Relaxed point defects in BaTm2O4 (Cmcm)

Each is one defect in a periodic cell, named by the atoms that it adds and removes. Nearby atoms may have rearranged, and its site needn't be the most stable one. Unless it was free, the lattice is the bulk crystal's, which may come from another functional.

Na in place of one Ba atom (Ba9NaO40Tm20, charge +1), loosely relaxed in HSE06:
70
Lattice="-8.4236 -5.5484 0 8.4236 -5.5484 0 0 0 11.3069" pbc="T T T"
O -1.706 -5.551 0
O -5.101 -5.548 0.036
O 5.104 -5.549 0.033
Tm -1.621 -1.529 0.672
Tm 1.625 -1.529 0.671
Tm 0.003 -7.1 0.832
Tm -3.386 -7.035 0.793
Tm 3.391 -7.034 0.794
O 0.002 -2.924 1.092
O -1.695 -8.435 1.154
O 1.701 -8.434 1.153
O -3.32 -2.842 1.162
O 3.324 -2.841 1.161
Na -0.002 -9.51 2.828
O -3.493 -6.262 2.823
O 0.002 -6.271 2.825
O 3.498 -6.261 2.824
Ba -5.213 -4.28 2.824
Ba -1.712 -4.33 2.825
Ba 1.716 -4.331 2.823
Ba 5.214 -4.278 2.822
O -0.756 -0.668 2.825
O 0.758 -0.662 2.822
O -1.694 -8.436 4.494
O 1.7 -8.435 4.495
O -3.319 -2.842 4.486
O 3.325 -2.842 4.486
O 0.004 -2.924 4.556
Tm 0.003 -7.099 4.818
Tm -3.385 -7.034 4.854
Tm 3.392 -7.035 4.854
Tm -1.62 -1.529 4.975
Tm 1.627 -1.529 4.976
O -1.705 -5.552 5.649
O 1.712 -5.551 5.649
O -5.099 -5.549 5.614
O 5.105 -5.548 5.612
O 0.003 -0.08 5.831
Tm -1.674 -9.601 6.439
Tm 1.68 -9.6 6.439
Tm -3.372 -4.059 6.439
Tm 3.379 -4.061 6.439
Tm 0.003 -4.124 6.451
O -3.386 -8.211 6.764
O 0.003 -8.217 6.771
O 3.392 -8.211 6.764
O -1.674 -2.671 6.784
O 1.682 -2.67 6.785
Ba -5.049 -6.798 8.478
Ba -1.691 -6.829 8.479
Ba 1.696 -6.829 8.477
Ba 5.054 -6.798 8.475
O 0.002 -4.857 8.477
O -6.7 -4.785 8.477
O -3.363 -4.802 8.477
O 3.367 -4.803 8.478
O 6.704 -4.784 8.477
Ba 0.002 -1.209 8.476
O -3.387 -8.211 10.191
O 0.003 -8.217 10.184
O 3.392 -8.211 10.191
O -1.676 -2.671 10.17
O 1.68 -2.671 10.169
Tm -1.675 -9.6 10.515
Tm 1.68 -9.6 10.515
Tm -3.373 -4.06 10.516
Tm 0.002 -4.125 10.504
Tm 3.378 -4.06 10.516
O 0.001 -0.082 11.122
O 1.711 -5.551 11.305

Na in place of one Ba atom (Ba9NaO40Tm20, atomic moments summing to 0.8 μB), relaxed in HSE06:
70
Lattice="-8.4236 -5.5484 0 8.4236 -5.5484 0 0 0 11.3069" pbc="T T T"
O -5.071 -5.537 0.005
O 1.709 -5.539 0.005
Tm -1.658 -1.514 0.641
Tm -3.372 -7.019 0.785
Tm 3.381 -7.027 0.794
Tm 1.655 -1.475 0.789
Tm 0.002 -7.114 0.863
O -1.698 -8.432 1.14
O 1.707 -8.424 1.141
O -0.017 -2.879 1.113
O 3.361 -2.856 1.145
O -3.337 -2.845 1.119
Na 0.041 -9.901 2.839
O -3.411 -6.275 2.823
O 6.963 -6.254 2.824
O -6.942 -6.221 2.824
O 0.005 -6.221 2.824
O 3.472 -6.249 2.824
Ba -5.19 -4.295 2.825
Ba -1.722 -4.275 2.826
Ba 1.715 -4.296 2.823
Ba 5.171 -4.218 2.821
O -1.697 -8.433 4.508
O 1.704 -8.425 4.507
O -0.016 -2.879 4.535
O 3.362 -2.856 4.504
O -3.337 -2.845 4.528
Tm 0.001 -7.112 4.786
Tm -3.372 -7.018 4.861
Tm 3.381 -7.028 4.854
Tm 1.656 -1.475 4.859
Tm -1.659 -1.515 5.008
O -5.07 -5.537 5.646
O 1.709 -5.539 5.642
O -1.704 -5.542 5.655
O 5.089 -5.547 5.658
O -0.006 -0.042 5.768
Tm -1.677 -9.589 6.444
Tm 1.679 -9.596 6.437
Tm -3.379 -4.06 6.449
Tm 0.017 -4.097 6.44
Tm 3.369 -4.04 6.44
O -3.375 -8.198 6.781
O 0.004 -8.206 6.772
O 3.38 -8.203 6.779
O -1.678 -2.679 6.819
O 1.683 -2.668 6.775
Ba -5.061 -6.798 8.479
Ba -1.685 -6.805 8.48
Ba 1.692 -6.816 8.478
Ba 5.046 -6.777 8.475
O -6.717 -4.782 8.477
O -3.374 -4.816 8.476
O 0.009 -4.831 8.477
O 3.365 -4.796 8.478
O 6.727 -4.796 8.478
Ba 0.018 -1.232 8.478
O -1.678 -2.679 10.137
O -3.376 -8.199 10.173
O 0.005 -8.207 10.184
O 3.381 -8.203 10.176
O 1.681 -2.669 10.179
Tm -1.676 -9.588 10.512
Tm 1.68 -9.597 10.518
Tm -3.379 -4.062 10.505
Tm 0.017 -4.098 10.515
Tm 3.369 -4.038 10.516
O -0.007 -0.044 11.184
O -1.705 -5.541 11.302
O 5.089 -5.548 11.295

Na in place of one Ba atom (Ba9NaO40Tm20, charge +2, atomic moments summing to 0.8 μB), relaxed in HSE06:
70
Lattice="-8.4236 -5.5484 0 8.4236 -5.5484 0 0 0 11.3069" pbc="T T T"
O -5.104 -5.539 0.043
O -1.706 -5.549 0.002
O 1.71 -5.548 -0.001
O 5.106 -5.542 0.037
Tm -1.619 -1.523 0.677
Tm 1.622 -1.524 0.676
Tm 0.002 -7.093 0.803
Tm -3.387 -7.033 0.797
Tm 3.392 -7.029 0.799
O 0.001 -2.924 1.095
O -1.689 -8.432 1.161
O 1.695 -8.435 1.156
O -3.323 -2.841 1.167
O 3.326 -2.84 1.167
Na 0.007 -9.502 2.819
O -3.482 -6.269 2.839
O 0.004 -6.267 2.824
O 3.494 -6.26 2.837
Ba -5.215 -4.293 2.82
Ba -1.721 -4.317 2.807
Ba 1.729 -4.314 2.801
Ba 5.223 -4.289 2.816
O -0.747 -0.67 2.825
O 0.755 -0.671 2.825
O -1.634 -8.428 4.542
O 1.652 -8.428 4.53
O 0.004 -2.95 4.545
O 3.33 -2.85 4.486
O -3.321 -2.849 4.48
Tm 0.011 -7.011 4.765
Tm -3.395 -7.03 4.87
Tm 3.405 -7.035 4.865
Tm -1.607 -1.553 4.949
Tm 1.615 -1.552 4.949
O -5.094 -5.559 5.611
O 5.1 -5.559 5.609
O -1.689 -5.56 5.657
O 1.697 -5.559 5.652
O 0.001 -0.098 5.82
Tm -1.746 -9.677 6.425
Tm 1.743 -9.666 6.405
Tm 3.351 -4.057 6.447
Tm -3.347 -4.05 6.443
Tm 0.003 -4.116 6.471
O -0.007 -8.267 6.775
O -3.394 -8.23 6.76
O 3.397 -8.231 6.756
O -1.671 -2.666 6.782
O 1.679 -2.665 6.782
Ba -5.062 -6.796 8.492
Ba -1.718 -6.812 8.494
Ba 1.717 -6.819 8.487
Ba 5.062 -6.803 8.484
O 0.001 -4.878 8.481
O -3.367 -4.806 8.478
O 3.367 -4.811 8.48
O 6.711 -4.755 8.465
O -6.718 -4.738 8.453
Ba 0.002 -1.197 8.473
O -3.39 -8.202 10.192
O 0.001 -8.203 10.18
O 3.394 -8.202 10.194
O -1.68 -2.662 10.169
O 1.682 -2.661 10.168
Tm -1.679 -9.591 10.53
Tm 1.683 -9.589 10.529
Tm -3.372 -4.055 10.521
Tm 0.002 -4.114 10.501
Tm 3.375 -4.052 10.521
O 0.002 -0.072 11.119
